Relaxed structures: Cmce BaSiN2(010) on Pm-3m SrTiO3(110)

1 cell of BaSiN2(010) on 2 of SrTiO3(110), with [100] along [1-10]; the film is strained by +3.0% and −1.5% in the plane and −0.8% along its normal. The learned potential PET-MAD placed the film on the substrate, for up to three pairs of terminations. DFT then relaxed up to 6 Å on each side of the interface, with the rest of the substrate held and the rest of the film rigid, and the same atoms of each slab alone.

The interface (16 Ba, 32 N, 42 O, 16 Si, 14 Sr and 14 Ti atoms), relaxed in r2SCAN+rVV10:
134
Lattice="0 5.5182 0 -7.804 0 0 0 0 56" pbc="T T F"
O -5.85 4.438 7.154
O -1.948 4.438 7.154
O -7.802 2.602 8.06
O -3.9 2.602 8.06
Sr -7.802 0.075 8.236
Sr -3.901 0.075 8.236
Ti -5.852 3.034 8.183
Ti -1.95 3.034 8.183
O -5.852 1.203 9.473
O -1.95 1.203 9.473
O -5.854 3.964 9.733
O -1.952 3.964 9.733
Ti -5.851 0.065 10.96
Ti -1.949 0.065 10.96
Sr -7.803 2.793 11.006
Sr -3.901 2.793 11.006
O -3.902 5.502 10.968
O 0 5.502 10.968
O -5.853 1.38 12.353
O -1.951 1.38 12.353
O -5.853 4.139 12.353
O -1.951 4.139 12.353
Sr -3.902 0 13.732
Sr 0 0 13.732
Ti -5.853 2.759 13.732
O -3.902 2.759 13.732
Ti -1.951 2.759 13.732
O 0 2.759 13.732
O -5.853 1.38 15.112
O -1.951 1.38 15.112
O -5.853 4.139 15.112
O -1.951 4.139 15.112
Ti -5.853 0 16.491
O -3.902 0 16.491
Ti -1.951 0 16.491
O 0 0 16.491
Sr -3.902 2.759 16.491
Sr 0 2.759 16.491
O -5.853 1.38 17.871
O -1.951 1.38 17.871
O -5.853 4.139 17.871
O -1.951 4.139 17.871
Sr -3.902 0 19.25
Sr 0 0 19.25
Ti -5.853 2.759 19.25
O -3.902 2.759 19.25
Ti -1.951 2.759 19.25
O 0 2.759 19.25
O -5.85 4.17 20.599
O -1.963 4.151 20.612
O -5.84 1.415 20.725
O -1.968 1.399 20.716
Sr -0.011 2.748 21.939
Ti -5.871 0.021 22.006
Ti -1.945 0.033 22.03
Sr -3.89 2.76 21.963
O -0.003 5.478 22.009
O -3.91 5.452 22.086
O -5.902 3.899 23.258
O -1.891 3.902 23.279
O -5.903 1.14 23.589
O -1.935 1.151 23.571
Sr -3.948 5.497 24.666
O -3.896 2.547 24.85
Ti -5.843 2.894 24.754
Ti -1.957 2.941 24.804
Sr -0.001 5.505 24.767
O -0.038 2.49 25.096
O -5.881 4.247 25.878
O -1.993 4.385 25.867
Ba -7.363 2.981 28.08
Ba -2.707 0.002 28.283
N -7.662 0.118 28.898
N -2.509 2.822 28.92
N -5.109 1.503 29.022
N -5.063 4.258 29.196
Si -5.991 0.132 29.499
Si -4.179 2.839 29.507
Si -0.345 0.115 30.604
Si -2.018 2.839 30.607
N -1.194 4.244 31.133
N -6.487 0.144 31.224
N -1.185 1.475 31.201
N -3.689 2.814 31.236
Ba -3.711 0.079 31.884
Ba -6.486 2.88 31.853
Ba -7.575 0.111 33.838
Ba -2.611 2.851 33.839
N -2.554 0.103 34.517
N -7.632 2.858 34.515
N -5.093 1.483 34.602
N -5.094 4.243 34.606
Si -4.23 0.104 35.132
Si -5.956 2.863 35.13
Si -2.054 0.104 36.221
Si -0.329 2.862 36.221
N -1.19 1.482 36.749
N -1.192 4.242 36.749
N -3.729 0.103 36.836
N -6.456 2.863 36.834
Ba -6.513 0.094 37.511
Ba -3.675 2.877 37.513
Ba -2.611 0.092 39.48
Ba -7.575 2.87 39.479
N -7.632 0.099 40.156
N -5.094 1.484 40.247
N -2.554 2.863 40.158
N -5.093 4.242 40.243
Si -5.956 0.103 40.771
Si -4.23 2.863 40.773
Si -0.329 0.103 41.862
Si -2.054 2.863 41.862
N -1.192 1.482 42.39
N -1.19 4.241 42.39
N -6.456 0.104 42.475
N -3.729 2.862 42.477
Ba -3.675 0.118 43.154
Ba -6.513 2.853 43.152
Ba -7.582 0.102 45.117
Ba -2.59 2.868 45.118
N -2.564 0.112 45.796
N -7.607 2.869 45.796
N -5.095 1.48 45.855
N -5.079 4.24 45.86
Si -4.239 0.107 46.402
Si -5.931 2.865 46.402
Si -2.084 0.111 47.511
Si -0.283 2.868 47.512
N -1.184 1.489 47.976
N -1.184 4.248 47.972
N -3.762 0.11 48.111
N -6.41 2.865 48.11
Ba -6.699 0.111 48.778
Ba -3.464 2.868 48.787

The strained slab of Cmce BaSiN2(010) alone (16 Ba, 32 N and 16 Si atoms), relaxed in r2SCAN+rVV10:
64
Lattice="0 5.5182 0 -7.804 0 0 0 0 33.6" pbc="T T F"
Ba -2.801 0.121 6.591
Ba -7.42 2.881 6.591
N -7.683 0.121 7.183
N -2.539 2.878 7.183
N -5.113 1.502 7.334
N -5.11 4.261 7.337
Si -6.006 0.122 7.787
Si -4.216 2.88 7.787
Si -0.358 0.118 8.893
Si -2.061 2.876 8.893
N -1.215 1.494 9.432
N -1.204 4.253 9.428
N -6.493 0.121 9.505
N -3.73 2.878 9.505
Ba -3.703 0.114 10.195
Ba -6.523 2.879 10.195
Ba -7.599 0.125 12.141
Ba -2.635 2.865 12.142
N -2.579 0.118 12.82
N -7.657 2.872 12.819
N -5.117 1.497 12.905
N -5.118 4.257 12.909
Si -4.255 0.118 13.435
Si -5.981 2.877 13.433
Si -2.078 0.118 14.524
Si -0.353 2.876 14.524
N -3.753 0.117 15.139
N -1.215 1.496 15.052
N -6.481 2.877 15.137
N -1.216 4.256 15.052
Ba -6.538 0.108 15.814
Ba -3.699 2.891 15.816
Ba -2.635 0.106 17.783
Ba -7.599 2.884 17.782
N -7.657 0.113 18.459
N -5.118 1.498 18.55
N -2.579 2.877 18.461
N -5.117 4.256 18.546
Si -5.981 0.118 19.074
Si -4.255 2.877 19.076
Si -0.353 0.117 20.165
Si -2.078 2.877 20.165
N -1.216 1.497 20.693
N -1.215 4.255 20.693
N -6.481 0.118 20.778
N -3.753 2.877 20.78
Ba -3.699 0.132 21.456
Ba -6.538 2.867 21.455
Ba -7.606 0.116 23.42
Ba -2.614 2.882 23.421
N -2.589 0.126 24.099
N -7.631 2.883 24.099
N -5.119 1.494 24.158
N -5.103 4.254 24.163
Si -4.264 0.121 24.705
Si -5.956 2.879 24.705
Si -2.108 0.125 25.814
Si -0.307 2.882 25.815
N -1.208 1.503 26.279
N -1.208 4.262 26.275
N -3.787 0.124 26.414
N -6.434 2.88 26.413
Ba -6.724 0.125 27.081
Ba -3.488 2.882 27.09
